Relaxed structures from a DFT study of these cases:
- a single Ir adatom on bare NiSi(010), in the setting Pnma, whose b is the shortest axis
- a 2-atom Ir cluster on bare NiSi(010), in the setting Pnma, whose b is the shortest axis
- a 3-atom Ir cluster on bare NiSi(010), in the setting Pnma, whose b is the shortest axis

They can include metastable forms and reference structures, such as a clean host or a free molecule. Learned potentials proposed many of the starting structures, and made any amorphous part.

A slab (IrNi40Si40), relaxed in r2SCAN+rVV10 with the first 32 atoms held:
81
Lattice="10.1792 0 0 0 11.0949 0 0 0 25.1" pbc="T T F"
Si 4.181 0.468 2
Si 9.271 0.468 2
Si 1.636 2.305 2
Si 6.726 2.305 2
Ni 5.048 3.819 2
Ni 10.138 3.819 2
Ni 2.504 4.502 2
Ni 7.593 4.502 2
Si 4.181 6.016 2
Si 9.271 6.016 2
Si 1.636 7.853 2
Si 6.726 7.853 2
Ni 5.048 9.367 2
Ni 10.138 9.367 2
Ni 2.504 10.049 2
Ni 7.593 10.049 2
Ni 2.586 1.046 3.674
Ni 7.676 1.046 3.674
Ni 0.041 1.728 3.674
Ni 5.131 1.728 3.674
Si 3.453 3.242 3.674
Si 8.543 3.242 3.674
Si 0.908 5.079 3.674
Si 5.998 5.079 3.674
Ni 2.586 6.593 3.674
Ni 7.676 6.593 3.674
Ni 0.041 7.276 3.674
Ni 5.131 7.276 3.674
Si 3.453 8.79 3.674
Si 8.543 8.79 3.674
Si 0.908 10.627 3.674
Si 5.998 10.627 3.674
Si 9.268 0.337 5.255
Si 4.162 0.44 5.299
Si 1.654 2.368 5.296
Si 6.706 2.36 5.259
Ni 5.042 3.867 5.332
Ni 7.581 4.515 5.323
Ni 2.481 4.558 5.344
Ni 2.49 10.033 5.349
Ni 10.132 3.875 5.37
Si 4.168 6.049 5.358
Si 9.265 6.06 5.385
Si 1.614 7.81 5.411
Si 6.716 7.798 5.39
Ni 5.049 9.337 5.359
Ni 10.103 9.309 5.424
Ni 7.556 9.984 5.362
Ni 7.693 1.036 6.795
Ni 0.013 1.706 6.761
Ni 5.178 1.755 6.83
Ni 2.596 1.098 6.928
Si 3.485 3.225 6.888
Si 8.481 3.164 6.913
Ni 7.676 6.527 7.032
Ni 5.142 7.187 7.022
Si 3.55 8.828 7.005
Si 0.966 10.646 7.033
Si 5.935 10.676 6.959
Si 5.968 5.037 7.114
Si 0.976 5.059 7.143
Ni 2.586 6.604 7.127
Ni 10.177 7.259 7.18
Si 8.329 8.716 7.198
Ni 10.042 3.679 8.458
Ni 7.508 4.262 8.546
Ni 9.986 9.485 8.486
Ni 2.722 10.237 8.529
Si 9.3 0.565 8.605
Ni 5.008 3.57 8.614
Ni 2.486 4.096 8.647
Si 9.171 5.751 8.571
Ni 7.483 10.271 8.586
Si 1.586 8.181 8.68
Si 1.18 1.925 8.77
Si 6.895 2.054 8.751
Si 4.178 5.704 8.761
Ni 3.758 7.862 9.029
Ir 5.199 0.418 9.062
Si 3.442 1.869 9.075
Si 5.478 9.222 9.212

A slab (IrNi40Si40), relaxed in r2SCAN+rVV10 with the first 32 atoms held:
81
Lattice="10.1792 0 0 0 11.0949 0 0 0 25.1" pbc="T T F"
Si 4.181 0.468 2
Si 9.271 0.468 2
Si 1.636 2.305 2
Si 6.726 2.305 2
Ni 5.048 3.819 2
Ni 10.138 3.819 2
Ni 2.504 4.502 2
Ni 7.593 4.502 2
Si 4.181 6.016 2
Si 9.271 6.016 2
Si 1.636 7.853 2
Si 6.726 7.853 2
Ni 5.048 9.367 2
Ni 10.138 9.367 2
Ni 2.504 10.049 2
Ni 7.593 10.049 2
Ni 2.586 1.046 3.674
Ni 7.676 1.046 3.674
Ni 0.041 1.728 3.674
Ni 5.131 1.728 3.674
Si 3.453 3.242 3.674
Si 8.543 3.242 3.674
Si 0.908 5.079 3.674
Si 5.998 5.079 3.674
Ni 2.586 6.593 3.674
Ni 7.676 6.593 3.674
Ni 0.041 7.276 3.674
Ni 5.131 7.276 3.674
Si 3.453 8.79 3.674
Si 8.543 8.79 3.674
Si 0.908 10.627 3.674
Si 5.998 10.627 3.674
Si 4.18 0.344 5.216
Si 9.269 0.32 5.234
Si 1.635 2.416 5.24
Si 6.733 2.434 5.216
Ni 5.023 3.88 5.334
Si 4.15 6.041 5.337
Ni 5.048 9.304 5.341
Ni 10.115 3.905 5.369
Ni 2.471 4.56 5.362
Ni 7.583 4.57 5.37
Si 9.245 6.125 5.446
Si 1.629 7.782 5.436
Si 6.731 7.769 5.41
Ni 10.113 9.285 5.402
Ni 2.478 9.976 5.362
Ni 7.561 9.96 5.375
Ni 7.665 1.049 6.7
Ni 2.605 1.052 6.742
Ni 0.038 1.703 6.712
Ni 5.144 1.721 6.674
Si 3.445 3.176 6.922
Si 8.51 3.162 6.935
Ni 5.132 7.165 6.99
Si 0.927 10.669 6.969
Si 5.939 10.692 6.975
Si 5.982 5.014 7.143
Si 3.659 9.042 7.129
Si 0.942 5.043 7.155
Ni 2.559 6.582 7.151
Si 8.464 8.832 7.221
Ni 7.618 6.656 7.261
Ni 10.173 7.253 7.278
Ni 10.107 3.496 8.5
Si 9.379 0.723 8.605
Si 6.808 1.97 8.619
Ni 4.993 3.435 8.557
Ni 2.434 4.143 8.601
Ni 7.502 4.198 8.579
Si 9.2 5.624 8.622
Ni 10.073 9.614 8.575
Ni 2.514 10.442 8.622
Ni 7.518 10.434 8.574
Si 4.158 1.129 8.695
Si 1.627 1.929 8.65
Si 4.143 5.621 8.731
Si 6.359 8.33 8.72
Si 1.567 8.175 8.807
Ni 4.967 10.127 8.891
Ir 3.833 7.896 9.119

A slab (IrNi40Si40), relaxed in RPBE with the first 32 atoms held:
81
Lattice="10.1792 0 0 0 11.0949 0 0 0 25.1" pbc="T T F"
Si 4.181 0.468 2
Si 9.271 0.468 2
Si 1.636 2.305 2
Si 6.726 2.305 2
Ni 5.048 3.819 2
Ni 10.138 3.819 2
Ni 2.504 4.502 2
Ni 7.593 4.502 2
Si 4.181 6.016 2
Si 9.271 6.016 2
Si 1.636 7.853 2
Si 6.726 7.853 2
Ni 5.048 9.367 2
Ni 10.138 9.367 2
Ni 2.504 10.049 2
Ni 7.593 10.049 2
Ni 2.586 1.046 3.674
Ni 7.676 1.046 3.674
Ni 0.041 1.728 3.674
Ni 5.131 1.728 3.674
Si 3.453 3.242 3.674
Si 8.543 3.242 3.674
Si 0.908 5.079 3.674
Si 5.998 5.079 3.674
Ni 2.586 6.593 3.674
Ni 7.676 6.593 3.674
Ni 0.041 7.276 3.674
Ni 5.131 7.276 3.674
Si 3.453 8.79 3.674
Si 8.543 8.79 3.674
Si 0.908 10.627 3.674
Si 5.998 10.627 3.674
Si 9.281 0.376 5.34
Si 6.722 2.337 5.331
Si 4.16 0.478 5.38
Si 1.671 2.321 5.395
Ni 5.038 3.877 5.401
Ni 10.132 3.862 5.416
Ni 7.579 4.527 5.368
Ni 2.473 4.555 5.417
Si 4.167 6.088 5.442
Ni 5.029 9.334 5.448
Ni 2.481 10.023 5.416
Ni 7.556 9.988 5.415
Si 9.274 6.093 5.465
Si 1.625 7.761 5.503
Si 6.717 7.763 5.473
Ni 10.102 9.301 5.486
Ni 7.704 1.045 6.942
Ni 0.029 1.704 6.936
Ni 5.208 1.766 6.954
Si 8.498 3.236 7.048
Si 3.493 3.266 7.045
Ni 2.634 1.098 7.12
Si 5.937 10.638 7.102
Si 5.981 4.993 7.245
Ni 7.694 6.528 7.185
Ni 5.145 7.192 7.176
Si 3.512 8.862 7.173
Si 0.96 10.607 7.172
Si 0.935 4.969 7.284
Ni 2.57 6.571 7.287
Ni 0.004 7.257 7.327
Si 8.35 8.77 7.299
Ni 9.962 9.527 8.742
Ni 10.017 3.623 8.757
Ni 7.513 4.27 8.781
Si 9.205 5.776 8.817
Ni 2.66 10.243 8.799
Ni 7.46 10.25 8.807
Si 9.247 0.649 8.876
Ni 5.035 3.551 8.861
Ni 2.478 4.086 8.869
Si 1.537 8.129 8.921
Si 1.194 1.827 8.989
Si 6.999 2.022 9.019
Si 4.215 5.693 8.951
Ir 5.184 0.473 9.233
Ni 3.732 7.847 9.246
Si 3.43 1.93 9.442
Si 5.416 9.259 9.44

A slab (Ir2Ni40Si40), relaxed in r2SCAN+rVV10 with the first 32 atoms held:
82
Lattice="10.1792 0 0 0 11.0949 0 0 0 25.1" pbc="T T F"
Si 4.181 0.468 2
Si 9.271 0.468 2
Si 1.636 2.305 2
Si 6.726 2.305 2
Ni 5.048 3.819 2
Ni 10.138 3.819 2
Ni 2.504 4.502 2
Ni 7.593 4.502 2
Si 4.181 6.016 2
Si 9.271 6.016 2
Si 1.636 7.853 2
Si 6.726 7.853 2
Ni 5.048 9.367 2
Ni 10.138 9.367 2
Ni 2.504 10.049 2
Ni 7.593 10.049 2
Ni 2.586 1.046 3.674
Ni 7.676 1.046 3.674
Ni 0.041 1.728 3.674
Ni 5.131 1.728 3.674
Si 3.453 3.242 3.674
Si 8.543 3.242 3.674
Si 0.908 5.079 3.674
Si 5.998 5.079 3.674
Ni 2.586 6.593 3.674
Ni 7.676 6.593 3.674
Ni 0.041 7.276 3.674
Ni 5.131 7.276 3.674
Si 3.453 8.79 3.674
Si 8.543 8.79 3.674
Si 0.908 10.627 3.674
Si 5.998 10.627 3.674
Si 4.189 0.439 5.295
Si 9.263 0.382 5.274
Si 1.64 2.368 5.282
Si 6.672 2.371 5.298
Ni 2.518 4.531 5.335
Si 1.615 7.857 5.344
Ni 5.041 9.336 5.308
Ni 5.025 3.867 5.38
Ni 10.127 3.866 5.354
Ni 7.565 4.531 5.372
Si 4.2 6.047 5.352
Si 9.247 6.082 5.44
Si 6.738 7.791 5.404
Ni 10.106 9.328 5.388
Ni 2.49 10.017 5.361
Ni 7.572 9.989 5.364
Ni 7.649 1.045 6.805
Ni 2.609 1.068 6.834
Ni 0.023 1.72 6.819
Ni 2.663 6.72 6.918
Si 5.942 10.621 6.936
Ni 5.151 1.652 6.994
Si 3.439 3.222 6.992
Si 8.557 3.227 6.967
Si 1.059 5.067 6.985
Ni 5.186 7.266 6.98
Si 0.912 10.678 6.962
Si 3.637 9.093 7.15
Si 5.893 5.119 7.189
Ni 7.692 6.603 7.171
Ni 0.045 7.323 7.161
Si 8.453 8.761 7.157
Ni 0.09 3.657 8.482
Ni 7.565 4.413 8.511
Ni 7.449 10.213 8.524
Si 6.928 2.252 8.627
Ni 5.01 3.57 8.641
Ni 9.958 9.682 8.572
Si 9.081 0.751 8.723
Ni 2.331 10.481 8.729
Si 1.244 1.57 8.819
Si 9.267 5.796 8.754
Si 5.997 8.495 8.823
Ni 4.736 10.414 8.801
Si 3.751 1.456 8.942
Ni 2.532 3.494 9.035
Si 1.43 8.295 9.036
Ir 1.423 5.938 9.087
Ir 3.723 7.787 9.098
Si 3.831 5.448 9.178

A slab (Ir2Ni40Si40), relaxed in RPBE with the first 32 atoms held:
82
Lattice="10.1792 0 0 0 11.0949 0 0 0 25.1" pbc="T T F"
Si 4.181 0.468 2
Si 9.271 0.468 2
Si 1.636 2.305 2
Si 6.726 2.305 2
Ni 5.048 3.819 2
Ni 10.138 3.819 2
Ni 2.504 4.502 2
Ni 7.593 4.502 2
Si 4.181 6.016 2
Si 9.271 6.016 2
Si 1.636 7.853 2
Si 6.726 7.853 2
Ni 5.048 9.367 2
Ni 10.138 9.367 2
Ni 2.504 10.049 2
Ni 7.593 10.049 2
Ni 2.586 1.046 3.674
Ni 7.676 1.046 3.674
Ni 0.041 1.728 3.674
Ni 5.131 1.728 3.674
Si 3.453 3.242 3.674
Si 8.543 3.242 3.674
Si 0.908 5.079 3.674
Si 5.998 5.079 3.674
Ni 2.586 6.593 3.674
Ni 7.676 6.593 3.674
Ni 0.041 7.276 3.674
Ni 5.131 7.276 3.674
Si 3.453 8.79 3.674
Si 8.543 8.79 3.674
Si 0.908 10.627 3.674
Si 5.998 10.627 3.674
Si 9.28 0.432 5.362
Si 4.193 0.474 5.378
Si 1.627 2.314 5.371
Si 6.678 2.33 5.384
Ni 5.025 3.872 5.44
Ni 2.497 4.532 5.414
Ni 7.565 4.545 5.442
Si 4.181 6.096 5.429
Si 1.62 7.798 5.429
Ni 5.029 9.329 5.378
Ni 10.11 9.325 5.437
Ni 2.486 10.007 5.426
Ni 7.584 9.995 5.413
Ni 10.126 3.898 5.46
Si 9.26 6.134 5.547
Si 6.752 7.763 5.486
Ni 7.675 1.042 6.959
Ni 2.626 1.063 7.008
Ni 0.041 1.706 7.014
Si 3.463 3.246 7.115
Si 8.542 3.263 7.116
Ni 2.648 6.713 7.096
Ni 5.177 7.278 7.115
Si 0.927 10.617 7.09
Si 5.98 10.56 7.052
Ni 5.167 1.626 7.157
Si 1.171 4.812 7.285
Si 5.892 5.095 7.303
Ni 0.046 7.362 7.322
Si 8.494 8.889 7.318
Si 3.599 9.113 7.287
Ni 7.681 6.676 7.368
Ni 7.527 4.419 8.744
Ni 10.15 3.547 8.83
Ni 7.436 10.273 8.791
Si 6.902 2.231 8.856
Ni 5 3.581 8.859
Ni 9.961 9.866 8.87
Si 9.007 0.95 9.04
Si 9.233 5.828 8.951
Si 6.055 8.441 8.997
Ni 4.776 10.427 8.973
Ni 2.336 10.48 8.979
Si 1.245 1.494 9.09
Si 3.784 1.468 9.169
Ni 2.491 3.493 9.2
Ir 1.369 5.982 9.308
Ir 3.727 7.834 9.296
Si 1.386 8.339 9.291
Si 3.817 5.48 9.364

A slab (Ir3Ni40Si40, net moment 0.8 μB), relaxed in r2SCAN+rVV10 with the first 32 atoms held:
83
Lattice="10.1792 0 0 0 11.0949 0 0 0 25.1" pbc="T T F"
Si 4.181 0.468 2
Si 9.271 0.468 2
Si 1.636 2.305 2
Si 6.726 2.305 2
Ni 5.048 3.819 2
Ni 10.138 3.819 2
Ni 2.504 4.502 2
Ni 7.593 4.502 2
Si 4.181 6.016 2
Si 9.271 6.016 2
Si 1.636 7.853 2
Si 6.726 7.853 2
Ni 5.048 9.367 2
Ni 10.138 9.367 2
Ni 2.504 10.049 2
Ni 7.593 10.049 2
Ni 2.586 1.046 3.674
Ni 7.676 1.046 3.674
Ni 0.041 1.728 3.674
Ni 5.131 1.728 3.674
Si 3.453 3.242 3.674
Si 8.543 3.242 3.674
Si 0.908 5.079 3.674
Si 5.998 5.079 3.674
Ni 2.586 6.593 3.674
Ni 7.676 6.593 3.674
Ni 0.041 7.276 3.674
Ni 5.131 7.276 3.674
Si 3.453 8.79 3.674
Si 8.543 8.79 3.674
Si 0.908 10.627 3.674
Si 5.998 10.627 3.674
Si 4.12 0.407 5.301
Si 9.282 0.41 5.298
Si 1.648 2.322 5.303
Si 6.722 2.39 5.281
Ni 2.489 4.539 5.316
Ni 5.029 9.34 5.35
Ni 10.12 3.842 5.353
Ni 5.028 3.886 5.365
Ni 7.558 4.543 5.41
Si 9.249 6.014 5.358
Si 4.198 6.071 5.384
Si 1.632 7.783 5.362
Si 6.733 7.797 5.427
Ni 10.159 9.335 5.362
Ni 2.471 9.985 5.389
Ni 7.59 10.003 5.365
Ni 7.655 1.047 6.837
Ni 5.108 1.736 6.795
Ni 0.077 1.705 6.854
Si 3.407 3.264 6.944
Ni 2.617 1.136 7.027
Si 8.554 3.182 6.973
Ni 2.63 6.552 6.971
Ni 0.098 7.136 6.958
Si 8.697 8.818 7.021
Si 0.922 10.639 7.035
Si 5.994 10.631 6.985
Si 1.061 4.728 7.141
Ni 5.194 7.315 7.093
Si 3.434 8.811 7.088
Si 5.876 5.128 7.175
Ni 7.667 6.561 7.194
Ni 7.71 10.212 8.5
Si 4.401 0.578 8.65
Ni 4.88 3.662 8.552
Ni 7.383 4.178 8.558
Ni 5.015 9.494 8.638
Si 6.525 2.023 8.738
Ni 2.51 10.318 8.704
Si 8.881 1.211 8.834
Ni 9.961 3.395 8.758
Ni 2.209 3.475 8.82
Si 6.683 8.077 8.811
Si 1.225 1.322 8.966
Si 9.002 5.577 9.012
Ir 1.108 5.96 9.1
Ir 9.027 7.931 9.132
Ni 10.169 10.378 9.061
Si 3.493 5.361 9.187
Ir 3.339 7.695 9.155
Si 1.185 8.429 9.439

A slab (Ir3Ni40Si40), relaxed in RPBE with the first 32 atoms held:
83
Lattice="10.1792 0 0 0 11.0949 0 0 0 25.1" pbc="T T F"
Si 4.181 0.468 2
Si 9.271 0.468 2
Si 1.636 2.305 2
Si 6.726 2.305 2
Ni 5.048 3.819 2
Ni 10.138 3.819 2
Ni 2.504 4.502 2
Ni 7.593 4.502 2
Si 4.181 6.016 2
Si 9.271 6.016 2
Si 1.636 7.853 2
Si 6.726 7.853 2
Ni 5.048 9.367 2
Ni 10.138 9.367 2
Ni 2.504 10.049 2
Ni 7.593 10.049 2
Ni 2.586 1.046 3.674
Ni 7.676 1.046 3.674
Ni 0.041 1.728 3.674
Ni 5.131 1.728 3.674
Si 3.453 3.242 3.674
Si 8.543 3.242 3.674
Si 0.908 5.079 3.674
Si 5.998 5.079 3.674
Ni 2.586 6.593 3.674
Ni 7.676 6.593 3.674
Ni 0.041 7.276 3.674
Ni 5.131 7.276 3.674
Si 3.453 8.79 3.674
Si 8.543 8.79 3.674
Si 0.908 10.627 3.674
Si 5.998 10.627 3.674
Si 4.118 0.434 5.38
Si 9.281 0.451 5.379
Si 1.647 2.293 5.379
Si 6.741 2.356 5.354
Ni 5.036 3.889 5.414
Ni 10.114 3.858 5.426
Ni 2.476 4.552 5.386
Si 9.257 6.072 5.443
Ni 5.021 9.323 5.423
Ni 10.142 9.325 5.445
Ni 7.56 4.553 5.459
Si 4.213 6.105 5.456
Si 1.622 7.718 5.453
Si 6.746 7.749 5.523
Ni 2.467 9.963 5.467
Ni 7.586 9.977 5.457
Ni 5.132 1.742 6.918
Ni 7.678 1.059 6.997
Ni 0.092 1.712 7.019
Si 8.558 3.24 7.1
Si 3.438 3.322 7.054
Ni 2.648 6.524 7.117
Ni 0.089 7.134 7.136
Si 5.981 10.612 7.116
Ni 2.62 1.155 7.178
Ni 5.205 7.273 7.247
Si 3.436 8.82 7.247
Si 0.928 10.607 7.164
Si 1.038 4.69 7.299
Si 5.899 5.016 7.339
Ni 7.671 6.536 7.347
Si 8.753 8.984 7.276
Si 4.348 0.648 8.85
Ni 4.866 3.561 8.809
Ni 7.381 4.034 8.84
Ni 7.608 10.306 8.81
Ni 5.005 9.549 8.866
Ni 2.499 10.303 8.923
Si 6.498 1.852 9.01
Ni 2.233 3.397 8.986
Ni 9.95 3.379 9.006
Si 6.62 8.035 9.038
Si 8.893 1.243 9.07
Si 1.24 1.279 9.2
Ni 10.136 10.347 9.236
Si 8.969 5.541 9.252
Ir 1.112 5.926 9.307
Si 3.508 5.323 9.391
Ir 3.379 7.67 9.356
Ir 8.963 7.901 9.355
Si 1.181 8.385 9.636
